Relaxed structures from a DFT study of an N dangling bond (backed by two Si) near the interface of Si3N4 on Si(001)

They can include metastable forms and reference structures, such as a clean host or a free molecule. Learned potentials proposed many of the starting structures, and made any amorphous part.

A reaction's end (H19N72Si163, charge +1), relaxed in r2SCAN:
254
Lattice="11.5491 0 0 0 11.5491 0 0.5542 0.4135 28.1478" pbc="T T T"
N 6.871 3.527 0.045
Si 6.572 8.947 0.042
N 11.423 5.013 0.111
H 0.088 5.996 0.236
N 6.583 10.637 0.15
N 4.04 3.929 0.475
N 4.167 0.224 0.591
Si 9.728 0.446 0.795
Si 9.936 4.544 0.975
Si 9.728 8.464 0.967
Si 2.484 3.449 1.14
Si 5.642 3.796 1.217
Si 2.558 11.522 1.242
Si 2.815 7.726 1.332
Si 5.656 11.411 1.42
Si 5.214 7.837 1.548
Si 9.969 2.361 2.231
Si 2.127 5.666 2.351
Si 9.773 6.385 2.384
Si 5.882 5.809 2.512
Si 9.633 10.193 2.498
Si 5.995 1.918 2.587
Si 2.161 9.634 2.587
Si 2.269 1.809 2.718
Si 5.714 9.671 2.943
Si 8.037 2.165 3.732
Si 0.185 6.053 3.702
Si 0.204 2.148 3.795
Si 7.873 6.052 3.771
Si 0.095 9.887 3.772
Si 3.966 5.772 3.894
Si 7.819 9.855 3.959
Si 4.148 1.935 4.061
Si 3.834 9.744 4.228
Si 0.177 4.114 5.12
Si 7.925 4.084 5.122
Si 0.16 7.928 5.149
Si 0.16 0.228 5.203
Si 7.89 0.277 5.233
Si 7.849 7.888 5.246
Si 4.042 3.931 5.313
Si 3.95 7.699 5.327
Si 4 0.126 5.504
Si 9.823 4.064 6.52
Si 9.802 0.188 6.603
Si 2.058 4.038 6.57
Si 6.018 4.037 6.566
Si 5.928 7.847 6.605
Si 2.013 7.861 6.615
Si 9.801 7.869 6.554
Si 2.005 0.215 6.692
Si 6.009 0.193 6.688
Si 9.801 2.157 7.92
Si 9.8 5.957 7.936
Si 2.03 2.162 7.992
Si 5.968 2.151 7.984
Si 2.047 5.943 7.961
Si 5.958 5.936 7.964
Si 2.06 9.784 7.977
Si 5.965 9.766 7.978
Si 9.797 9.782 7.951
Si 4 2.167 9.295
Si 7.901 2.16 9.318
Si 11.673 2.165 9.348
Si 3.998 5.972 9.284
Si 7.881 5.96 9.313
Si 11.696 5.95 9.333
Si 4.011 9.786 9.303
Si 7.878 9.751 9.34
Si 11.702 9.762 9.347
Si 4.006 0.197 10.591
Si 7.879 0.193 10.604
Si 11.705 0.193 10.624
Si 3.985 4.083 10.674
Si 7.866 4.073 10.713
Si 11.698 4.076 10.735
Si 7.862 7.832 10.734
Si 11.714 7.841 10.733
Si 4.002 7.862 10.691
Si 5.936 0.237 11.921
Si 2.091 0.218 11.953
Si 5.901 4.107 12.036
Si 9.787 11.689 11.969
Si 2.093 4.101 12.082
Si 9.781 4.093 12.093
Si 2.101 7.844 12.105
Si 5.906 7.842 12.086
Si 9.789 7.803 12.101
Si 2.121 2.126 13.332
Si 5.862 2.146 13.3
Si 9.791 2.076 13.268
Si 9.791 9.776 13.348
Si 2.048 9.865 13.316
Si 5.967 9.877 13.263
Si 5.868 5.935 13.546
Si 9.793 5.944 13.584
Si 2.117 5.955 13.579
Si 7.825 2.063 14.536
Si 11.719 2.035 14.6
Si 4.027 10.024 14.551
Si 7.849 9.76 14.672
Si 11.698 9.781 14.723
Si 3.997 2.243 14.775
Si 7.799 5.888 14.906
Si 11.754 5.932 14.983
Si 3.998 5.952 15.086
Si 7.851 11.741 15.901
Si 4.112 8.229 15.956
Si 11.609 11.734 16.019
Si 3.974 0.302 16.054
Si 7.86 3.802 16.062
Si 11.702 3.803 16.099
Si 7.775 7.899 16.146
Si 11.833 7.979 16.25
Si 3.975 3.882 16.538
H 9.603 9.787 17.152
Si 9.659 0.687 17.307
Si 9.777 3.184 17.294
Si 9.743 8.299 17.334
Si 5.973 11.784 17.341
Si 2.369 8.67 17.404
Si 1.986 11.786 17.4
Si 5.892 8.57 17.46
Si 6.137 3.309 17.606
Si 1.805 3.319 17.734
N 6.025 10.2 18.122
N 2.111 10.244 18.244
N 6.14 1.685 18.288
N 1.616 1.638 18.462
N 2.788 7.415 18.542
N 5.655 7.406 18.724
H 6.42 6.745 18.835
N 9.81 4.029 18.87
N 6.659 4.374 18.927
N 1.345 4.523 18.945
H 11.608 7.177 18.911
H 6.645 10.19 18.94
N 4.044 5.066 19.44
Si 4.205 6.802 19.407
N 11.146 9.888 19.437
Si 9.9 11.135 19.423
Si 1.38 7.319 19.552
H 7.506 0.4 19.699
Si 8.22 4.097 19.685
Si 9.861 8.688 19.65
Si 11.336 4.248 19.766
Si 1.255 10.143 19.799
Si 0.776 1.355 20.053
N 8.783 10.012 20.143
N 10.659 0.864 20.214
Si 6.596 1.49 20.178
Si 5.398 4.21 20.189
Si 2.496 4.875 20.269
H 10.036 1.646 20.401
N 1.669 8.726 20.547
N 5.192 2.591 20.643
N 7.835 2.684 20.624
N 0.508 2.913 20.651
N 1.779 6.322 20.826
N 1.603 11.532 20.806
H 4.031 10.209 20.896
N 9.341 7.74 21.016
N 8.413 5.081 21.104
H 6.114 8.59 21.137
N 4.193 7.146 21.183
N 10.979 5.057 21.283
Si 2.62 7.72 21.535
N 6.013 0.523 21.614
H 6.56 5.693 21.601
Si 8.358 9.186 21.618
N 5.793 5.033 21.668
Si 9.629 6.142 21.705
N 3.116 4.341 21.81
N 6.635 9.188 21.777
N 3.993 10.351 21.907
Si 8.312 3.603 21.995
Si 4.936 1.772 22.136
Si 11.266 3.471 22.05
Si 4.318 5.667 22.208
Si 2.681 11.463 22.232
Si 5.711 10.547 22.338
N 3.205 1.557 22.366
N 9.797 2.778 22.396
H 11.616 8.77 22.508
Si 2.533 3.076 22.839
H 11.038 11.557 22.814
N 11.33 7.971 23.062
N 2.437 8.066 23.123
N 0.842 3.015 23.217
N 8.982 9.527 23.25
N 9.322 6.408 23.443
N 8.007 3.811 23.718
N 5.458 2.034 23.831
Si 9.84 8.076 23.842
N 2.112 10.828 23.813
N 10.905 11.513 23.824
N 8.235 0.935 23.88
Si 9.11 2.411 23.909
N 4.241 5.928 23.915
Si 1.127 7.416 23.934
N 1.377 5.773 24.083
N 6.062 10.797 24.052
Si 9.239 11.073 24.187
H 4.449 7.91 24.269
Si 2.686 9.238 24.323
Si 6.591 0.87 24.444
N 3.094 3.512 24.383
H 0.609 5.255 24.497
Si 8.409 5.321 24.487
Si 2.843 5.186 24.739
N 4.309 8.806 24.729
Si 11.994 2.731 24.839
Si 0.816 11.527 24.777
N 7.06 6.295 24.904
Si 5.512 5.628 25.023
N 10.286 2.502 25.083
Si 4.487 2.786 25.069
N 1.423 8.415 25.335
Si 5.563 9.755 25.323
N 1.3 1.474 25.545
N 10.116 8.384 25.573
N 5.251 4.13 25.806
N 11.958 4.075 25.904
N 8.832 10.83 25.875
N 9.126 4.881 26.029
N 6.589 0.996 26.204
N 11.913 10.699 26.155
N 3.938 1.722 26.326
Si 10.319 3.717 26.253
N 6.997 8.831 26.314
Si 11.683 9.02 26.264
Si 8.839 9.217 26.364
N 2.824 5.329 26.487
Si 6.78 7.064 26.459
N 5.204 6.511 26.584
N 4.767 10.559 26.573
Si 2.319 1.709 26.937
Si 5.049 0.627 27.007
H 4.025 10.037 27.021
Si 8.015 11.932 27.033
Si 4.45 5.055 27.071
Si 1.429 4.567 27.154
H 10.277 3.27 27.649
Si 8.591 5.079 27.686
N 7.794 6.575 27.718
Si 12.017 11.061 27.827
N 9.046 1.325 27.916
N 2.064 3.174 27.944
N 11.623 9.236 28.041
N 2.047 11.882 28.01
H 7.751 2.97 28.12
H 8.396 7.305 28.088
H 2.983 8.318 28.051
N 8.856 8.994 28.079

A reaction's end (H19N72Si163, charge +1), relaxed in r2SCAN:
254
Lattice="11.5491 0 0 0 11.5491 0 0.5542 0.4135 28.1478" pbc="T T T"
N 6.86 3.519 0.036
N 11.403 5.019 0.091
Si 6.565 8.942 0.059
N 6.56 10.631 0.13
H 0.111 5.982 0.276
N 4.04 3.928 0.471
N 4.162 0.218 0.578
Si 9.717 0.452 0.806
Si 9.928 4.546 0.983
Si 9.721 8.458 0.987
Si 2.481 3.456 1.15
Si 5.642 3.792 1.222
Si 2.554 11.515 1.245
Si 2.812 7.722 1.328
Si 5.649 11.41 1.42
Si 5.207 7.827 1.551
Si 9.97 2.364 2.222
Si 2.125 5.661 2.344
Si 9.769 6.381 2.379
Si 5.885 5.803 2.511
Si 9.63 10.203 2.489
Si 5.993 1.913 2.584
Si 2.164 9.634 2.579
Si 2.268 1.802 2.709
Si 5.716 9.673 2.934
Si 8.037 2.163 3.727
Si 0.184 6.055 3.701
Si 0.202 2.148 3.79
Si 7.872 6.05 3.773
Si 0.099 9.886 3.768
Si 3.964 5.772 3.888
Si 7.823 9.85 3.957
Si 4.146 1.931 4.058
Si 3.839 9.735 4.222
Si 0.18 4.11 5.108
Si 7.928 4.08 5.116
Si 0.164 7.929 5.138
Si 0.163 0.226 5.194
Si 7.891 0.273 5.226
Si 7.851 7.888 5.241
Si 4.044 3.929 5.3
Si 3.947 7.701 5.317
Si 4.003 0.123 5.494
Si 9.826 4.064 6.513
Si 9.808 7.865 6.55
Si 9.807 0.185 6.599
Si 2.059 4.036 6.558
Si 6.018 4.036 6.556
Si 5.928 7.843 6.596
Si 2.017 7.854 6.607
Si 2.009 0.208 6.686
Si 6.011 0.192 6.683
Si 9.808 2.158 7.912
Si 2.048 5.939 7.948
Si 9.81 5.955 7.93
Si 9.803 9.775 7.947
Si 2.034 2.16 7.98
Si 5.973 2.154 7.976
Si 5.964 5.937 7.952
Si 2.063 9.774 7.968
Si 5.969 9.763 7.969
Si 4.002 2.165 9.288
Si 7.906 2.161 9.31
Si 11.683 2.161 9.342
Si 11.709 5.942 9.327
Si 4.001 5.966 9.27
Si 7.884 5.958 9.303
Si 7.881 9.749 9.333
Si 4.015 9.787 9.295
Si 11.713 9.755 9.345
Si 4.01 0.197 10.586
Si 7.886 0.195 10.594
Si 11.712 0.187 10.617
Si 3.988 4.085 10.667
Si 7.875 4.079 10.705
Si 11.712 4.074 10.732
Si 7.869 7.828 10.728
Si 11.726 7.826 10.734
Si 4.01 7.857 10.678
Si 2.097 0.214 11.949
Si 5.944 0.237 11.911
Si 5.903 4.11 12.024
Si 9.795 11.687 11.955
Si 2.104 4.095 12.089
Si 9.794 4.093 12.077
Si 2.12 7.841 12.103
Si 5.91 7.841 12.077
Si 9.795 7.795 12.092
Si 9.799 2.08 13.246
Si 2.144 2.115 13.341
Si 5.857 2.152 13.286
Si 9.795 9.77 13.335
Si 2.077 9.86 13.314
Si 5.966 9.878 13.255
Si 5.872 5.936 13.543
Si 9.8 5.936 13.583
Si 2.144 5.951 13.589
Si 7.834 2.077 14.489
Si 11.719 2.058 14.579
Si 7.857 9.74 14.643
Si 4.045 10.023 14.561
Si 11.708 9.768 14.692
Si 4.019 2.209 14.787
Si 7.801 5.883 14.899
Si 11.766 5.957 14.969
Si 4.025 5.942 15.106
Si 7.801 11.745 15.839
Si 4.115 8.231 15.972
Si 11.713 11.721 15.979
Si 4.027 0.284 16.109
Si 7.844 3.79 16.058
Si 11.751 3.834 16.082
Si 7.764 7.891 16.142
Si 11.834 7.991 16.255
Si 4.007 3.826 16.565
Si 9.712 0.858 16.982
H 9.623 9.816 17.14
Si 9.803 3.291 17.24
Si 9.728 8.331 17.313
Si 2.355 8.681 17.401
Si 6.033 11.715 17.383
Si 2.028 11.8 17.408
Si 5.902 8.54 17.462
Si 6.178 3.231 17.647
Si 1.836 3.34 17.726
N 6.078 10.148 18.17
N 2.087 10.256 18.265
H 9.242 11.533 18.276
N 6.299 1.555 18.447
N 1.669 1.661 18.469
N 2.775 7.437 18.552
N 5.659 7.389 18.741
H 6.4 6.699 18.827
N 9.817 4.01 18.873
N 1.35 4.538 18.944
H 11.586 7.199 18.926
H 6.755 10.106 18.938
N 6.663 4.336 18.954
N 4.032 5.101 19.439
Si 4.189 6.835 19.412
N 11.117 9.868 19.513
Si 1.367 7.335 19.555
Si 9.791 8.664 19.648
Si 8.234 4.058 19.68
Si 9.947 11.078 19.66
Si 11.35 4.254 19.767
Si 1.256 10.151 19.809
Si 0.825 1.391 20.019
N 10.673 0.952 20.053
Si 6.427 1.673 20.215
Si 5.38 4.298 20.198
N 8.736 10.053 20.243
H 10.047 1.716 20.281
Si 2.487 4.898 20.274
N 7.851 2.59 20.6
N 1.654 8.738 20.558
N 5.125 2.696 20.701
N 0.526 2.925 20.654
N 1.758 6.335 20.83
N 1.564 11.547 20.817
H 4.012 10.275 20.864
N 9.268 7.717 21.012
N 8.408 5.014 21.105
N 4.172 7.173 21.189
H 6.071 8.565 21.155
N 10.965 5.05 21.282
N 6.002 0.54 21.498
Si 2.597 7.729 21.544
H 6.544 5.772 21.624
N 5.793 5.096 21.673
Si 9.605 6.114 21.713
Si 8.318 9.142 21.684
N 3.108 4.369 21.814
N 6.595 9.174 21.782
N 3.983 10.393 21.879
Si 8.322 3.546 21.998
Si 11.264 3.463 22.05
Si 4.901 1.783 22.158
Si 4.3 5.7 22.224
Si 2.655 11.473 22.244
Si 5.695 10.557 22.307
N 3.183 1.57 22.354
N 9.807 2.726 22.372
H 11.593 8.782 22.555
Si 2.522 3.101 22.839
H 11.043 11.521 22.82
N 11.311 7.95 23.061
N 2.419 8.074 23.127
N 0.838 3.022 23.216
N 8.962 9.49 23.278
N 9.311 6.379 23.443
N 8.017 3.771 23.706
N 5.454 2.02 23.814
N 2.103 10.829 23.811
N 10.898 11.484 23.826
N 8.235 0.912 23.86
Si 9.128 2.377 23.907
N 4.229 5.939 23.924
Si 1.116 7.415 23.945
Si 9.835 8.043 23.874
N 6.054 10.813 24.01
N 1.369 5.772 24.09
Si 9.233 11.05 24.204
H 4.443 7.907 24.256
Si 2.679 9.238 24.334
N 3.095 3.518 24.376
Si 6.598 0.868 24.452
H 0.609 5.26 24.531
Si 8.398 5.287 24.495
N 4.313 8.813 24.696
Si 12.004 2.731 24.844
Si 2.836 5.191 24.753
Si 0.808 11.524 24.792
N 7.056 6.276 24.889
Si 5.505 5.626 25.027
N 10.299 2.486 25.072
Si 4.478 2.782 25.074
N 1.415 8.421 25.338
Si 5.57 9.755 25.3
N 1.308 1.471 25.536
N 10.113 8.371 25.586
N 5.247 4.125 25.796
N 11.956 4.074 25.899
N 8.821 10.817 25.875
N 9.117 4.845 26.021
N 6.588 0.996 26.192
N 11.901 10.698 26.163
N 3.935 1.716 26.315
Si 10.319 3.694 26.26
N 6.993 8.824 26.287
Si 11.678 9.02 26.287
Si 6.782 7.06 26.45
Si 8.828 9.205 26.376
N 2.821 5.329 26.489
N 4.758 10.566 26.529
N 5.204 6.507 26.573
Si 2.317 1.706 26.947
Si 5.046 0.622 27.007
H 4.056 10.021 27.014
Si 8.01 11.927 27.043
Si 4.449 5.052 27.077
Si 1.422 4.566 27.162
H 10.296 3.233 27.644
Si 8.59 5.063 27.69
N 7.808 6.567 27.688
Si 12.007 11.068 27.842
N 9.044 1.324 27.902
N 2.064 3.172 27.939
H 2.989 8.324 28.044
N 11.612 9.237 28.049
N 2.046 11.875 28.002
H 7.752 2.963 28.131
H 8.391 7.296 28.089
N 8.845 8.989 28.083

A reaction's end (H19N72Si163, charge +1), relaxed in r2SCAN:
254
Lattice="11.5491 0 0 0 11.5491 0 0.5542 0.4135 28.1478" pbc="T T T"
N 6.818 3.495 0.035
N 11.37 4.992 0.064
Si 6.537 8.919 0.063
N 6.533 10.609 0.132
H 0.074 5.958 0.233
N 4.004 3.913 0.464
N 4.136 0.206 0.577
Si 9.691 0.436 0.797
Si 9.909 4.519 0.979
Si 9.699 8.435 0.991
Si 2.444 3.441 1.14
Si 5.605 3.779 1.222
Si 2.528 11.505 1.245
Si 2.795 7.717 1.336
Si 5.625 11.398 1.419
Si 5.186 7.816 1.562
Si 9.958 2.348 2.221
Si 2.108 5.656 2.346
Si 9.761 6.361 2.375
Si 5.87 5.792 2.513
Si 9.619 10.191 2.486
Si 5.974 1.905 2.584
Si 2.153 9.631 2.588
Si 2.251 1.796 2.709
Si 5.706 9.668 2.938
Si 8.025 2.164 3.723
Si 0.177 6.057 3.707
Si 0.193 2.15 3.796
Si 7.864 6.047 3.771
Si 0.091 9.889 3.775
Si 3.953 5.772 3.891
Si 7.817 9.854 3.957
Si 4.132 1.934 4.059
Si 3.832 9.739 4.229
Si 0.189 4.116 5.117
Si 7.932 4.083 5.116
Si 0.171 7.933 5.147
Si 0.167 0.233 5.202
Si 7.895 0.28 5.225
Si 7.858 7.892 5.237
Si 4.048 3.934 5.307
Si 3.951 7.706 5.323
Si 4.005 0.131 5.499
Si 9.834 4.076 6.516
Si 9.812 0.2 6.601
Si 6.027 4.05 6.559
Si 2.073 4.051 6.575
Si 2.03 7.863 6.623
Si 5.94 7.86 6.596
Si 9.814 7.877 6.554
Si 2.018 0.223 6.697
Si 6.019 0.211 6.682
Si 9.827 2.174 7.916
Si 9.83 5.969 7.933
Si 9.82 9.793 7.948
Si 2.059 2.176 7.997
Si 5.994 2.171 7.981
Si 2.082 5.954 7.977
Si 5.991 5.957 7.951
Si 2.084 9.792 7.98
Si 5.992 9.784 7.968
Si 4.035 2.191 9.305
Si 7.929 2.184 9.316
Si 4.054 5.996 9.296
Si 7.908 5.981 9.307
Si 11.727 5.965 9.337
Si 4.046 9.818 9.301
Si 7.904 9.779 9.337
Si 11.731 9.782 9.349
Si 11.703 2.187 9.35
Si 4.056 0.223 10.606
Si 7.922 0.224 10.605
Si 11.741 0.215 10.624
Si 4.059 4.11 10.691
Si 7.91 4.104 10.711
Si 11.741 4.098 10.744
Si 4.069 7.903 10.697
Si 7.905 7.858 10.727
Si 11.75 7.858 10.738
Si 5.994 0.263 11.938
Si 9.83 0.179 11.972
Si 2.132 0.258 11.95
Si 5.976 4.112 12.076
Si 9.818 4.123 12.091
Si 2.156 4.151 12.07
Si 9.821 7.838 12.101
Si 2.158 7.888 12.086
Si 5.977 7.894 12.109
Si 9.841 2.118 13.275
Si 2.212 2.181 13.313
Si 2.118 9.898 13.306
Si 6.07 9.93 13.316
Si 5.966 2.143 13.36
Si 9.829 9.814 13.351
Si 2.182 6.01 13.568
Si 5.925 5.977 13.552
Si 9.826 5.979 13.583
Si 11.8 2.175 14.541
Si 4.1 10.039 14.535
Si 7.942 2.037 14.62
Si 11.748 9.841 14.685
Si 4.068 2.241 14.782
Si 7.963 9.857 14.763
Si 7.843 5.94 14.922
Si 11.803 6.034 14.942
Si 4.058 5.983 15.082
Si 11.824 0.291 15.89
Si 4.147 8.257 15.96
Si 8.085 0.243 16.145
Si 4.124 0.287 16.06
Si 7.851 3.838 16.067
Si 11.787 3.945 16.071
Si 7.808 7.954 16.183
Si 11.844 8.055 16.242
Si 4.022 3.89 16.534
Si 9.828 3.411 17.209
Si 2.119 0.257 17.316
Si 10.11 1.034 17.305
Si 9.764 8.365 17.381
Si 2.362 8.677 17.365
H 9.66 9.882 17.43
Si 6.084 11.741 17.385
Si 5.909 8.571 17.477
Si 6.144 3.288 17.636
Si 1.874 3.389 17.703
N 6.023 10.179 18.205
N 2.031 10.266 18.208
N 6.161 1.621 18.426
N 1.774 1.691 18.354
N 2.8 7.409 18.501
N 5.668 7.4 18.74
N 9.756 4.119 18.844
H 6.426 6.731 18.848
H 11.646 7.219 18.904
H 8.165 0.357 19.024
N 10.724 0.676 19.013
N 6.625 4.369 18.964
N 1.324 4.464 19.02
H 6.633 10.115 19.025
N 4.008 5.102 19.449
Si 4.202 6.828 19.399
H 8.394 0.888 19.508
Si 1.421 7.355 19.538
Si 0.744 1.311 19.722
Si 8.195 4.07 19.684
Si 9.803 8.517 19.735
Si 11.275 4.19 19.754
N 11.152 9.658 19.762
Si 1.28 10.123 19.781
Si 10.044 10.902 19.753
Si 6.339 1.688 20.188
Si 5.35 4.29 20.204
Si 2.462 4.915 20.282
N 8.754 9.959 20.263
N 11.766 2.691 20.497
N 1.834 8.763 20.503
N 7.763 2.598 20.577
N 5.051 2.696 20.704
N 1.43 11.567 20.742
N 1.746 6.36 20.832
H 3.954 10.229 20.836
N 8.391 4.956 21.15
N 9.199 7.611 21.071
N 4.194 7.142 21.195
H 5.99 8.493 21.224
N 10.956 4.927 21.306
N 5.952 0.532 21.472
Si 2.634 7.724 21.544
N 5.769 5.046 21.7
H 6.524 5.72 21.665
Si 8.264 9.063 21.707
N 3.055 4.355 21.813
Si 9.602 6.018 21.764
N 6.542 9.167 21.756
N 3.918 10.395 21.843
Si 11.171 3.275 21.977
Si 8.274 3.467 21.998
Si 4.853 1.764 22.149
Si 4.277 5.665 22.229
Si 2.576 11.474 22.195
N 3.136 1.548 22.327
Si 5.636 10.551 22.282
N 9.719 2.573 22.367
H 11.54 8.773 22.567
Si 2.474 3.072 22.817
H 11 11.422 22.828
N 11.274 7.918 23.045
N 0.785 2.928 23.142
N 2.391 8.058 23.116
N 8.91 9.426 23.293
N 9.321 6.308 23.487
N 7.992 3.717 23.712
N 5.403 1.992 23.807
N 2.037 10.811 23.766
N 10.841 11.423 23.831
N 8.179 0.856 23.88
Si 9.078 2.315 23.922
N 4.194 5.912 23.923
Si 1.088 7.39 23.922
Si 9.808 7.988 23.888
N 5.989 10.79 23.994
N 1.34 5.748 24.059
Si 9.177 10.997 24.214
H 4.383 7.875 24.28
Si 2.635 9.228 24.315
N 3.035 3.485 24.362
Si 6.543 0.835 24.453
H 0.565 5.229 24.461
Si 8.373 5.226 24.513
Si 2.796 5.164 24.74
N 4.265 8.795 24.695
Si 11.974 2.698 24.799
Si 0.762 11.497 24.782
N 7.033 6.229 24.887
Si 5.474 5.592 25.022
N 10.273 2.442 25.061
Si 4.424 2.752 25.063
N 1.376 8.401 25.316
Si 5.527 9.73 25.294
N 1.271 1.443 25.518
N 10.086 8.34 25.593
N 5.198 4.092 25.784
N 11.933 4.043 25.856
N 8.787 10.78 25.887
N 9.085 4.78 26.037
N 6.548 0.966 26.191
N 11.882 10.671 26.16
N 3.893 1.685 26.305
Si 10.306 3.644 26.255
N 6.962 8.791 26.285
Si 11.65 8.994 26.284
Si 6.756 7.026 26.445
Si 8.798 9.167 26.385
N 2.785 5.307 26.474
N 4.726 10.54 26.533
N 5.176 6.476 26.563
Si 2.276 1.679 26.937
Si 5.008 0.598 27.007
H 4.022 9.994 27.013
Si 7.977 11.902 27.042
Si 1.386 4.536 27.134
Si 4.41 5.027 27.068
H 10.335 3.203 27.647
Si 8.561 5.025 27.697
N 7.788 6.535 27.678
Si 11.979 11.044 27.839
N 9.014 1.306 27.891
N 2.029 3.151 27.924
N 11.586 9.214 28.046
N 2.016 11.855 28.002
H 7.702 2.938 28.129
H 8.358 7.266 28.095
H 2.974 8.324 28.051
N 8.816 8.959 28.092
